Relaxed structures from a DFT study of Ti(CH3CH(CH3)O)(NH) adsorbed on N/Ti-terminated TiN(100)

They can include metastable forms and reference structures, such as a clean host or a free molecule. Learned potentials proposed many of the starting structures, and made any amorphous part.

A slab (C3H8N49OTi49), relaxed in rev-vdW-DF2 with the first 48 atoms held:
110
Lattice="10.7848 0 0 -4.148 9.9552 0 0 0 25" pbc="T T F"
N 0.01 0 6
Ti 2.084 0.415 6
N 4.158 0.83 6
Ti 6.232 1.244 6
N 8.306 1.659 6
Ti -0.405 2.074 6
N 1.669 2.489 6
Ti 3.743 2.904 6
N 5.817 3.318 6
Ti 7.891 3.733 6
N -0.82 4.148 6
Ti 1.254 4.563 6
N 3.328 4.978 6
Ti 5.402 5.392 6
N 7.476 5.807 6
Ti -1.234 6.222 6
N 0.84 6.637 6
Ti 2.914 7.052 6
N 4.988 7.466 6
Ti 7.062 7.881 6
N -1.649 8.296 6
Ti 0.425 8.711 6
N 2.499 9.126 6
Ti 4.573 9.54 6
Ti 0.01 0 8.115
N 2.084 0.415 8.115
Ti 4.158 0.83 8.115
N 6.232 1.244 8.115
Ti 8.306 1.659 8.115
N -0.405 2.074 8.115
Ti 1.669 2.489 8.115
N 3.743 2.904 8.115
Ti 5.817 3.318 8.115
N 7.891 3.733 8.115
Ti -0.82 4.148 8.115
N 1.254 4.563 8.115
Ti 3.328 4.978 8.115
N 5.402 5.392 8.115
Ti 7.476 5.807 8.115
N -1.234 6.222 8.115
Ti 0.84 6.637 8.115
N 2.914 7.052 8.115
Ti 4.988 7.466 8.115
N 7.062 7.881 8.115
Ti -1.649 8.296 8.115
N 0.425 8.711 8.115
Ti 2.499 9.126 8.115
N 4.573 9.54 8.115
N 0.012 0.003 10.239
Ti 2.115 0.406 10.217
Ti 6.208 1.226 10.219
N 8.305 1.66 10.238
Ti -0.397 2.075 10.209
N 1.671 2.489 10.241
Ti 3.748 2.869 10.228
N 5.816 3.318 10.241
Ti 7.892 3.735 10.212
N -0.819 4.15 10.238
Ti 1.252 4.587 10.231
N 3.33 4.974 10.241
Ti 5.397 5.396 10.21
N 7.477 5.807 10.239
Ti -1.218 6.237 10.226
Ti 2.889 7.066 10.228
N 4.985 7.464 10.239
Ti 7.07 7.883 10.221
N -1.648 8.296 10.248
N 2.497 9.126 10.245
Ti 4.56 9.536 10.219
N 4.157 0.827 10.274
N 0.84 6.642 10.255
Ti 0.425 8.72 10.31
Ti 10.777 0.014 12.226
Ti 8.319 1.682 12.225
Ti 1.65 2.493 12.228
Ti 5.832 3.321 12.232
Ti -0.834 4.143 12.229
Ti 3.348 4.973 12.228
Ti 7.467 5.789 12.229
Ti 4.999 7.455 12.231
N 2.049 0.423 12.33
N 6.262 1.27 12.332
Ti -1.751 8.279 12.285
Ti 2.599 9.154 12.291
N -0.405 2.075 12.379
N 3.743 2.917 12.405
N 7.891 3.734 12.383
N 1.256 4.543 12.388
N 5.403 5.392 12.38
N -1.255 6.205 12.36
Ti 0.865 6.547 12.352
N 2.937 7.044 12.358
N 7.05 7.878 12.395
N 0.428 8.709 12.369
N 4.586 9.548 12.394
Ti 4.141 0.91 12.488
Ti 0.469 8.702 14.255
N 4.19 0.533 14.514
O 0.761 6.794 14.534
H 2.323 4.653 14.927
H -0.135 4.99 14.934
H 3.892 1.288 15.136
C 0.515 5.733 15.447
C 1.827 5.054 15.824
H 2.503 5.776 16.307
H -1.171 6.75 16.353
H 1.649 4.216 16.516
C -0.233 6.265 16.664
H 0.387 7.003 17.199
H -0.477 5.454 17.365

A slab (C3H8N49OTi49), relaxed in rev-vdW-DF2 with the first 48 atoms held:
110
Lattice="10.7848 0 0 -4.148 9.9552 0 0 0 25" pbc="T T F"
N 0.01 0 6
Ti 2.084 0.415 6
N 4.158 0.83 6
Ti 6.232 1.244 6
N 8.306 1.659 6
Ti -0.405 2.074 6
N 1.669 2.489 6
Ti 3.743 2.904 6
N 5.817 3.318 6
Ti 7.891 3.733 6
N -0.82 4.148 6
Ti 1.254 4.563 6
N 3.328 4.978 6
Ti 5.402 5.392 6
N 7.476 5.807 6
Ti -1.234 6.222 6
N 0.84 6.637 6
Ti 2.914 7.052 6
N 4.988 7.466 6
Ti 7.062 7.881 6
N -1.649 8.296 6
Ti 0.425 8.711 6
N 2.499 9.126 6
Ti 4.573 9.54 6
Ti 0.01 0 8.115
N 2.084 0.415 8.115
Ti 4.158 0.83 8.115
N 6.232 1.244 8.115
Ti 8.306 1.659 8.115
N -0.405 2.074 8.115
Ti 1.669 2.489 8.115
N 3.743 2.904 8.115
Ti 5.817 3.318 8.115
N 7.891 3.733 8.115
Ti -0.82 4.148 8.115
N 1.254 4.563 8.115
Ti 3.328 4.978 8.115
N 5.402 5.392 8.115
Ti 7.476 5.807 8.115
N -1.234 6.222 8.115
Ti 0.84 6.637 8.115
N 2.914 7.052 8.115
Ti 4.988 7.466 8.115
N 7.062 7.881 8.115
Ti -1.649 8.296 8.115
N 0.425 8.711 8.115
Ti 2.499 9.126 8.115
N 4.573 9.54 8.115
N 0.011 0.001 10.242
Ti 2.088 0.379 10.228
N 4.157 0.829 10.241
Ti 6.233 1.246 10.213
N 8.306 1.662 10.236
Ti -0.409 2.099 10.232
N 1.67 2.485 10.242
Ti 3.738 2.906 10.209
N 5.817 3.318 10.239
Ti 7.907 3.749 10.227
Ti 1.23 4.576 10.226
N 3.325 4.975 10.239
Ti 5.41 5.395 10.221
N 7.476 5.808 10.246
N 0.837 6.636 10.247
Ti 2.901 7.047 10.219
N 4.989 7.47 10.239
Ti 7.092 7.871 10.218
Ti 0.401 8.694 10.218
N 2.497 9.127 10.238
Ti 4.581 9.542 10.209
N -0.82 4.154 10.255
Ti -1.237 6.231 10.311
N -1.65 8.294 10.274
Ti 10.776 0.005 12.23
Ti 4.173 0.832 12.231
Ti 8.292 1.656 12.229
Ti 1.689 2.483 12.227
Ti 5.807 3.301 12.229
Ti 3.338 4.965 12.23
Ti 4.968 7.48 12.227
Ti 2.512 9.149 12.225
Ti 7.372 5.791 12.289
Ti 0.937 6.664 12.287
N 7.026 7.891 12.33
N 0.455 8.735 12.33
N 2.084 0.428 12.405
N 6.231 1.245 12.383
N -0.402 2.055 12.391
N 3.743 2.902 12.38
N 7.868 3.718 12.355
Ti -0.806 4.057 12.353
N 1.277 4.554 12.36
N 5.386 5.39 12.395
N -1.237 6.219 12.37
N 2.924 7.059 12.394
N 4.572 9.542 12.379
Ti -1.67 8.376 12.489
Ti -1.251 6.201 14.256
O -0.853 4.317 14.537
N -1.579 8.009 14.514
H 8.876 1.843 14.795
H 0.37 2.761 15.083
H -1.664 8.812 15.141
C -0.489 3.333 15.495
C 9.138 2.37 15.727
H 8.249 2.918 16.077
H 9.407 1.606 16.472
H 0.778 4.714 16.585
C -0.048 4.017 16.785
H -0.888 4.581 17.223
H 0.29 3.279 17.528

A slab (C3H8N49OTi49), relaxed in rev-vdW-DF2 with the first 48 atoms held:
110
Lattice="10.7848 0 0 -4.148 9.9552 0 0 0 25" pbc="T T F"
N 0.01 0 6
Ti 2.084 0.415 6
N 4.158 0.83 6
Ti 6.232 1.244 6
N 8.306 1.659 6
Ti -0.405 2.074 6
N 1.669 2.489 6
Ti 3.743 2.904 6
N 5.817 3.318 6
Ti 7.891 3.733 6
N -0.82 4.148 6
Ti 1.254 4.563 6
N 3.328 4.978 6
Ti 5.402 5.392 6
N 7.476 5.807 6
Ti -1.234 6.222 6
N 0.84 6.637 6
Ti 2.914 7.052 6
N 4.988 7.466 6
Ti 7.062 7.881 6
N -1.649 8.296 6
Ti 0.425 8.711 6
N 2.499 9.126 6
Ti 4.573 9.54 6
Ti 0.01 0 8.115
N 2.084 0.415 8.115
Ti 4.158 0.83 8.115
N 6.232 1.244 8.115
Ti 8.306 1.659 8.115
N -0.405 2.074 8.115
Ti 1.669 2.489 8.115
N 3.743 2.904 8.115
Ti 5.817 3.318 8.115
N 7.891 3.733 8.115
Ti -0.82 4.148 8.115
N 1.254 4.563 8.115
Ti 3.328 4.978 8.115
N 5.402 5.392 8.115
Ti 7.476 5.807 8.115
N -1.234 6.222 8.115
Ti 0.84 6.637 8.115
N 2.914 7.052 8.115
Ti 4.988 7.466 8.115
N 7.062 7.881 8.115
Ti -1.649 8.296 8.115
N 0.425 8.711 8.115
Ti 2.499 9.126 8.115
N 4.573 9.54 8.115
Ti 2.092 0.417 10.221
N 4.158 0.831 10.246
N 8.303 1.659 10.247
Ti -0.417 2.069 10.219
N 1.671 2.492 10.239
Ti 3.773 2.893 10.218
Ti 7.867 3.716 10.218
N -0.821 4.149 10.238
Ti 1.262 4.564 10.209
N 3.33 4.979 10.242
Ti 5.407 5.357 10.228
N 7.476 5.806 10.241
Ti -1.233 6.224 10.213
N 0.84 6.639 10.236
Ti 2.91 7.076 10.232
N 4.988 7.463 10.242
Ti 7.057 7.884 10.209
N -1.649 8.296 10.239
Ti 0.44 8.728 10.227
Ti 4.548 9.553 10.226
N -4.142 9.953 10.239
Ti 6.229 1.253 10.311
N 5.816 3.316 10.274
N 2.499 9.131 10.255
Ti 1.65 2.502 12.227
Ti -0.806 4.171 12.224
Ti 3.31 4.982 12.23
Ti 7.492 5.81 12.231
Ti 0.826 6.634 12.229
Ti 5.008 7.46 12.227
Ti -1.659 8.278 12.23
Ti -4.128 9.943 12.23
Ti 4.053 0.813 12.29
Ti 8.404 1.687 12.285
N 3.708 2.913 12.33
N 7.922 3.757 12.331
N 2.068 0.412 12.395
N 6.229 1.241 12.369
N -0.395 2.081 12.394
N 1.253 4.564 12.379
N 5.403 5.405 12.405
N -1.236 6.223 12.383
N 2.917 7.032 12.389
N 7.061 7.88 12.38
N 0.402 8.695 12.357
Ti 2.513 9.034 12.353
N 4.595 9.532 12.36
Ti 5.796 3.398 12.488
Ti 6.206 1.222 14.255
N 5.894 3.033 14.513
O 2.488 9.299 14.536
H 1.635 6.768 14.862
H 3.856 7.846 15.018
H 5.848 3.84 15.139
C 2.982 8.356 15.477
C 1.914 7.311 15.779
H 1.013 7.794 16.187
H 2.282 6.571 16.506
H 4.21 9.836 16.478
C 3.447 9.085 16.733
H 2.596 9.593 17.216
H 3.88 8.382 17.461

A slab (C3H8N49OTi49), relaxed in rev-vdW-DF2 with the first 48 atoms held:
110
Lattice="10.7848 0 0 -4.148 9.9552 0 0 0 25" pbc="T T F"
N 0.01 0 6
Ti 2.084 0.415 6
N 4.158 0.83 6
Ti 6.232 1.244 6
N 8.306 1.659 6
Ti -0.405 2.074 6
N 1.669 2.489 6
Ti 3.743 2.904 6
N 5.817 3.318 6
Ti 7.891 3.733 6
N -0.82 4.148 6
Ti 1.254 4.563 6
N 3.328 4.978 6
Ti 5.402 5.392 6
N 7.476 5.807 6
Ti -1.234 6.222 6
N 0.84 6.637 6
Ti 2.914 7.052 6
N 4.988 7.466 6
Ti 7.062 7.881 6
N -1.649 8.296 6
Ti 0.425 8.711 6
N 2.499 9.126 6
Ti 4.573 9.54 6
Ti 0.01 0 8.115
N 2.084 0.415 8.115
Ti 4.158 0.83 8.115
N 6.232 1.244 8.115
Ti 8.306 1.659 8.115
N -0.405 2.074 8.115
Ti 1.669 2.489 8.115
N 3.743 2.904 8.115
Ti 5.817 3.318 8.115
N 7.891 3.733 8.115
Ti -0.82 4.148 8.115
N 1.254 4.563 8.115
Ti 3.328 4.978 8.115
N 5.402 5.392 8.115
Ti 7.476 5.807 8.115
N -1.234 6.222 8.115
Ti 0.84 6.637 8.115
N 2.914 7.052 8.115
Ti 4.988 7.466 8.115
N 7.062 7.881 8.115
Ti -1.649 8.296 8.115
N 0.425 8.711 8.115
Ti 2.499 9.126 8.115
N 4.573 9.54 8.115
Ti 2.061 0.409 10.231
N 4.158 0.828 10.241
Ti 6.254 1.221 10.218
N 8.305 1.659 10.245
Ti -0.415 2.053 10.228
N 1.667 2.487 10.237
Ti 3.745 2.895 10.209
N 5.815 3.315 10.239
Ti 7.892 3.725 10.221
N -0.82 4.148 10.239
Ti 1.253 4.561 10.212
N 3.327 4.978 10.238
Ti 5.402 5.405 10.219
N 7.477 5.811 10.239
Ti -1.239 6.225 10.209
N 0.84 6.638 10.241
Ti 2.92 7.08 10.218
N 4.987 7.469 10.247
Ti 7.041 7.899 10.226
N -1.645 8.297 10.242
Ti 0.459 8.72 10.228
N 2.501 9.127 10.274
Ti 4.563 9.54 10.31
N -4.143 9.953 10.255
Ti 4.147 0.845 12.23
Ti 1.667 2.503 12.229
Ti 5.797 3.331 12.227
Ti -0.807 4.163 12.23
Ti 3.312 4.956 12.224
Ti 7.492 5.802 12.23
Ti 0.843 6.622 12.23
Ti -1.636 8.28 12.227
N 6.21 1.273 12.33
Ti 8.281 1.762 12.291
N 2.903 7.014 12.331
Ti 4.999 7.365 12.284
Ti 0.1 0.022 12.353
N 2.103 0.419 12.388
N -0.398 2.101 12.359
N 3.741 2.904 12.379
N 7.887 3.749 12.395
N 1.253 4.564 12.383
N 5.399 5.381 12.394
N -1.233 6.223 12.38
N 7.078 7.864 12.359
N 0.413 8.706 12.405
N 4.574 9.544 12.369
Ti 2.417 9.115 12.487
Ti 4.581 9.58 14.255
N 2.793 9.16 14.513
O 6.485 9.884 14.535
H 1.935 1.572 14.906
H -2.469 9.064 14.973
H 2.038 8.864 15.136
C -3.239 9.699 15.463
C 1.537 1.088 15.812
H 0.785 1.753 16.263
H 6.575 8.005 16.405
H 2.37 0.96 16.519
C 7.026 8.966 16.695
H 6.262 9.575 17.206
H -2.947 8.768 17.41

A slab (C3H8N49OTi49), relaxed in rev-vdW-DF2 with the first 48 atoms held:
110
Lattice="10.7848 0 0 -4.148 9.9552 0 0 0 25" pbc="T T F"
N 0.01 0 6
Ti 2.084 0.415 6
N 4.158 0.83 6
Ti 6.232 1.244 6
N 8.306 1.659 6
Ti -0.405 2.074 6
N 1.669 2.489 6
Ti 3.743 2.904 6
N 5.817 3.318 6
Ti 7.891 3.733 6
N -0.82 4.148 6
Ti 1.254 4.563 6
N 3.328 4.978 6
Ti 5.402 5.392 6
N 7.476 5.807 6
Ti -1.234 6.222 6
N 0.84 6.637 6
Ti 2.914 7.052 6
N 4.988 7.466 6
Ti 7.062 7.881 6
N -1.649 8.296 6
Ti 0.425 8.711 6
N 2.499 9.126 6
Ti 4.573 9.54 6
Ti 0.01 0 8.115
N 2.084 0.415 8.115
Ti 4.158 0.83 8.115
N 6.232 1.244 8.115
Ti 8.306 1.659 8.115
N -0.405 2.074 8.115
Ti 1.669 2.489 8.115
N 3.743 2.904 8.115
Ti 5.817 3.318 8.115
N 7.891 3.733 8.115
Ti -0.82 4.148 8.115
N 1.254 4.563 8.115
Ti 3.328 4.978 8.115
N 5.402 5.392 8.115
Ti 7.476 5.807 8.115
N -1.234 6.222 8.115
Ti 0.84 6.637 8.115
N 2.914 7.052 8.115
Ti 4.988 7.466 8.115
N 7.062 7.881 8.115
Ti -1.649 8.296 8.115
N 0.425 8.711 8.115
Ti 2.499 9.126 8.115
N 4.573 9.54 8.115
N 0.008 0 10.247
Ti 2.071 0.41 10.219
N 4.16 0.833 10.239
Ti 6.263 1.234 10.217
Ti -0.429 2.057 10.218
N 1.668 2.49 10.238
Ti 3.75 2.906 10.21
N 5.818 3.319 10.239
Ti 7.896 3.699 10.228
N -0.82 4.148 10.241
Ti 1.256 4.565 10.214
N 3.329 4.98 10.236
Ti 5.399 5.418 10.233
N 7.477 5.804 10.24
Ti -1.241 6.225 10.21
N 0.84 6.637 10.239
Ti 2.931 7.067 10.228
Ti 7.036 7.894 10.228
N -1.653 8.294 10.239
Ti 0.433 8.713 10.221
N 2.499 9.126 10.247
N 8.306 1.657 10.274
N 4.987 7.472 10.259
Ti 4.571 9.548 10.313
Ti 4.139 0.843 12.226
Ti 1.682 2.512 12.225
Ti 5.798 3.321 12.225
Ti -0.804 4.151 12.232
Ti 3.313 4.974 12.232
Ti 7.497 5.803 12.23
Ti 0.829 6.62 12.229
Ti -1.638 8.285 12.23
Ti 0.108 0.028 12.289
N 6.197 1.253 12.328
N -0.375 2.099 12.33
Ti 2.396 9.109 12.288
N 2.095 0.423 12.394
N 3.743 2.904 12.379
N 7.891 3.747 12.405
N 1.253 4.564 12.384
N 5.406 5.37 12.379
N -1.234 6.222 12.38
N 2.892 7.036 12.357
Ti 5.008 7.371 12.363
N 7.084 7.874 12.358
N 0.41 8.709 12.395
N 4.573 9.538 12.369
Ti 8.287 1.742 12.489
Ti 4.576 9.531 14.254
N 8.36 1.378 14.513
O 4.943 7.647 14.563
H 4.166 4.974 14.723
H 6.616 5.448 14.773
H 8.198 2.166 15.144
H 3 6.118 15.474
C 3.99 5.652 15.577
C 6.484 6.111 15.645
C 5.083 6.716 15.637
H 7.247 6.903 15.615
H 3.998 5.035 16.489
H 6.64 5.504 16.549
H 4.951 7.285 16.58
